Relaxed structures: F-43m BAs(110) on Aea2 Si2CN4(100)

4 cells of BAs(110) on 2 of Si2CN4(100), with [001] along [001]; the film is strained by +3.1% and +1.1% in the plane and −0.3% along its normal. The learned potential PET-MAD placed the film on the substrate, for up to three pairs of terminations. DFT then relaxed up to 6 Å on each side of the interface, with the rest of the substrate held and the rest of the film rigid, and the same atoms of each slab alone.

The interface (56 As, 56 B, 14 C, 56 N and 28 Si atoms), relaxed in r2SCAN+rVV10:
210
Lattice="4.8351 0 0 0 13.9368 0 0 0 56" pbc="T T F"
N 4.102 2.68 7.403
N 1.685 9.649 7.403
N 1.886 0.836 7.828
N 4.304 7.804 7.828
Si 2.612 2.332 7.896
N 4.683 5.425 7.889
C 4.548 6.603 7.859
Si 0.195 9.3 7.896
N 2.265 12.393 7.889
C 2.13 13.571 7.859
Si 4.814 3.79 8.419
Si 2.396 10.758 8.419
N 1.663 3.497 8.695
N 4.08 10.465 8.695
N 4.098 3.741 10.034
N 1.68 10.709 10.034
Si 2.419 4.102 10.153
Si 0.001 11.07 10.153
N 2.147 5.763 10.336
N 4.565 12.732 10.336
C 2.201 6.93 10.636
C 4.618 13.898 10.636
N 4.607 1.131 10.922
N 2.189 8.1 10.922
Si 0.004 2.788 11.262
Si 2.422 9.756 11.262
N 1.672 3.189 11.421
N 4.089 10.158 11.421
N 4.098 3.167 12.772
N 1.681 10.136 12.772
Si 2.423 2.816 12.927
Si 0.005 9.784 12.927
N 2.144 1.196 13.311
N 4.561 8.164 13.311
C 2.175 0 13.452
C 4.593 6.968 13.452
N 4.561 5.772 13.594
N 2.144 12.741 13.594
Si 0.005 4.153 13.978
Si 2.423 11.121 13.978
N 1.681 3.801 14.132
N 4.098 10.769 14.132
N 4.098 3.801 15.496
N 1.681 10.769 15.496
Si 2.423 4.153 15.65
Si 0.005 11.121 15.65
N 2.144 5.772 16.035
N 4.561 12.741 16.035
C 4.593 0 16.176
C 2.175 6.968 16.176
N 4.561 1.196 16.317
N 2.144 8.164 16.317
Si 0.005 2.816 16.701
Si 2.423 9.784 16.701
N 1.681 3.167 16.856
N 4.098 10.136 16.856
N 4.098 3.167 18.219
N 1.681 10.136 18.219
Si 2.423 2.816 18.373
Si 0.005 9.784 18.373
N 2.144 1.196 18.758
N 4.561 8.164 18.758
C 2.175 0 18.899
C 4.593 6.968 18.899
N 4.561 5.772 19.04
N 2.144 12.741 19.04
Si 0.005 4.153 19.425
Si 2.423 11.121 19.425
N 1.681 3.801 19.579
N 4.098 10.769 19.579
N 4.108 3.797 20.941
N 1.673 10.771 20.939
Si 2.428 4.118 21.116
Si 4.835 11.109 21.096
N 2.185 5.747 21.492
N 4.558 12.717 21.521
C 4.586 13.915 21.549
N 4.543 1.18 21.573
C 2.212 6.949 21.567
N 2.183 8.152 21.633
Si 0.011 2.75 22.084
Si 2.418 9.76 22.115
N 1.693 3.073 22.314
N 4.072 10.155 22.294
N 4.081 3.025 23.613
N 1.656 10.068 23.644
N 4.587 7.973 23.687
Si 2.465 2.497 23.782
C 0.025 6.802 23.795
Si 4.814 9.682 23.772
N 2.303 0.723 23.904
N 0.296 5.619 23.855
C 2.205 13.644 24.521
Si 0.181 4.089 24.61
N 1.625 3.186 25.088
N 4.069 10.623 25.05
Si 2.358 10.657 25.11
N 1.988 12.622 25.244
As 4.828 0.899 26.438
B 1.256 2.695 26.52
B 1.147 13.035 26.547
As 0.132 7.936 26.612
B 1.391 9.742 26.693
As 0.034 11.247 26.76
As 0.056 4.425 26.879
B 1.043 6.235 27.089
B 3.728 0.874 28.221
As 2.491 2.597 28.226
B 3.74 7.905 28.343
As 2.445 13.088 28.261
B 3.592 4.362 28.405
As 2.559 6.163 28.357
As 2.509 9.615 28.373
B 3.614 11.347 28.363
B 1.268 2.611 29.947
As 0.045 0.886 29.962
As 0.073 4.367 30.008
B 1.244 6.141 30.015
As 0.079 7.883 30.023
B 1.263 9.612 30.015
As 0.083 11.368 29.997
B 1.266 13.106 29.979
B 3.683 0.899 31.674
As 2.486 2.642 31.674
B 3.683 4.384 31.674
As 2.486 6.126 31.674
B 3.683 7.868 31.674
As 2.486 9.61 31.674
B 3.683 11.352 31.674
As 2.486 13.095 31.674
As 0.068 0.9 33.359
B 1.265 2.642 33.359
As 0.068 4.384 33.359
B 1.265 6.126 33.359
As 0.068 7.868 33.359
B 1.265 9.61 33.359
As 0.068 11.352 33.359
B 1.265 13.094 33.359
B 3.683 0.899 35.044
As 2.486 2.642 35.044
B 3.683 4.384 35.044
As 2.486 6.126 35.044
B 3.683 7.868 35.044
As 2.486 9.61 35.044
B 3.683 11.352 35.044
As 2.486 13.095 35.044
As 0.068 0.9 36.729
B 1.265 2.642 36.729
As 0.068 4.384 36.729
B 1.265 6.126 36.729
As 0.068 7.868 36.729
B 1.265 9.61 36.729
As 0.068 11.352 36.729
B 1.265 13.094 36.729
B 3.683 0.899 38.414
As 2.486 2.642 38.414
B 3.683 4.384 38.414
As 2.486 6.126 38.414
B 3.683 7.868 38.414
As 2.486 9.61 38.414
B 3.683 11.352 38.414
As 2.486 13.095 38.414
As 0.068 0.9 40.099
B 1.265 2.642 40.1
As 0.068 4.384 40.099
B 1.265 6.126 40.1
As 0.068 7.868 40.099
B 1.265 9.61 40.1
As 0.068 11.352 40.099
B 1.265 13.094 40.1
B 3.683 0.899 41.785
As 2.486 2.642 41.784
B 3.683 4.384 41.785
As 2.486 6.126 41.784
B 3.683 7.868 41.785
As 2.486 9.61 41.784
B 3.683 11.352 41.785
As 2.486 13.095 41.784
As 0.068 0.9 43.469
B 1.265 2.642 43.47
As 0.068 4.384 43.469
B 1.265 6.126 43.47
As 0.068 7.868 43.469
B 1.265 9.61 43.47
As 0.068 11.352 43.469
B 1.265 13.094 43.47
B 3.673 0.899 45.141
B 3.673 4.383 45.141
B 3.673 7.868 45.141
B 3.673 11.352 45.141
As 2.477 2.643 45.15
As 2.477 6.128 45.15
As 2.477 9.612 45.15
As 2.477 13.096 45.15
As 0.104 0.901 46.84
B 1.264 2.641 46.844
As 0.104 4.385 46.84
B 1.264 6.126 46.844
As 0.104 7.87 46.84
B 1.264 9.61 46.844
As 0.104 11.354 46.84
B 1.264 13.094 46.844
B 3.419 0.903 48.132
B 3.419 4.388 48.132
B 3.419 7.872 48.132
B 3.419 11.356 48.132
As 2.433 2.643 48.631
As 2.433 6.128 48.631
As 2.433 9.612 48.631
As 2.433 13.096 48.631

The strained slab of F-43m BAs(110) alone (56 As and 56 B atoms), relaxed in r2SCAN+rVV10:
112
Lattice="4.8351 0 0 0 13.9368 0 0 0 35.84" pbc="T T F"
As 0.007 11.39 6.85
As 0.007 0.937 6.851
As 0.007 4.421 6.85
As 0.006 7.905 6.85
B 0.994 2.679 7.371
B 0.993 6.163 7.372
B 0.993 9.647 7.372
B 0.993 13.131 7.372
B 3.686 0.937 8.653
As 2.524 2.68 8.657
B 3.687 4.422 8.653
As 2.524 6.164 8.657
B 3.686 7.906 8.653
As 2.524 9.648 8.656
B 3.687 11.39 8.652
As 2.524 13.132 8.657
As 0.068 0.936 10.334
B 1.257 2.679 10.349
As 0.068 4.422 10.334
B 1.257 6.164 10.349
As 0.067 7.905 10.334
B 1.257 9.647 10.349
As 0.068 11.389 10.334
B 1.257 13.131 10.349
B 3.686 0.936 12.022
As 2.489 2.679 12.022
B 3.686 4.42 12.022
As 2.489 6.163 12.022
B 3.686 7.904 12.022
As 2.489 9.647 12.022
B 3.686 11.389 12.022
As 2.489 13.131 12.022
As 0.071 0.936 13.707
B 1.268 2.678 13.707
As 0.071 4.421 13.707
B 1.268 6.162 13.707
As 0.071 7.905 13.707
B 1.268 9.646 13.707
As 0.071 11.389 13.707
B 1.268 13.131 13.707
B 3.686 0.936 15.392
As 2.489 2.679 15.392
B 3.686 4.42 15.392
As 2.489 6.163 15.392
B 3.686 7.904 15.392
As 2.489 9.647 15.392
B 3.686 11.389 15.392
As 2.489 13.131 15.392
As 0.071 0.936 17.077
B 1.268 2.678 17.078
As 0.071 4.421 17.077
B 1.268 6.162 17.078
As 0.071 7.905 17.077
B 1.268 9.646 17.078
As 0.071 11.389 17.077
B 1.268 13.131 17.078
B 3.686 0.936 18.763
As 2.489 2.679 18.762
B 3.686 4.42 18.763
As 2.489 6.163 18.762
B 3.686 7.904 18.763
As 2.489 9.647 18.762
B 3.686 11.389 18.763
As 2.489 13.131 18.762
As 0.071 0.936 20.447
B 1.268 2.678 20.448
As 0.071 4.421 20.447
B 1.268 6.162 20.448
As 0.071 7.905 20.447
B 1.268 9.646 20.448
As 0.071 11.389 20.447
B 1.268 13.131 20.448
B 3.686 0.936 22.133
As 2.489 2.679 22.132
B 3.686 4.42 22.133
As 2.489 6.163 22.132
B 3.686 7.904 22.133
As 2.489 9.647 22.132
B 3.686 11.389 22.133
As 2.489 13.131 22.132
As 0.071 0.936 23.817
B 1.268 2.678 23.818
As 0.071 4.421 23.817
B 1.268 6.162 23.818
As 0.071 7.905 23.817
B 1.268 9.646 23.818
As 0.071 11.389 23.817
B 1.268 13.131 23.818
B 3.676 0.936 25.489
As 2.48 2.68 25.498
B 3.676 4.42 25.489
As 2.48 6.164 25.498
B 3.676 7.904 25.489
As 2.48 9.648 25.498
B 3.676 11.388 25.489
As 2.48 13.132 25.498
As 0.106 0.938 27.189
B 1.267 2.678 27.192
As 0.106 4.422 27.189
B 1.267 6.162 27.192
As 0.106 7.906 27.189
B 1.267 9.646 27.192
As 0.106 11.39 27.189
B 1.267 13.131 27.192
B 3.422 0.94 28.48
B 3.422 4.424 28.48
B 3.422 7.908 28.48
B 3.422 11.393 28.48
As 2.436 2.68 28.979
As 2.436 6.164 28.979
As 2.436 9.648 28.979
As 2.436 13.133 28.979
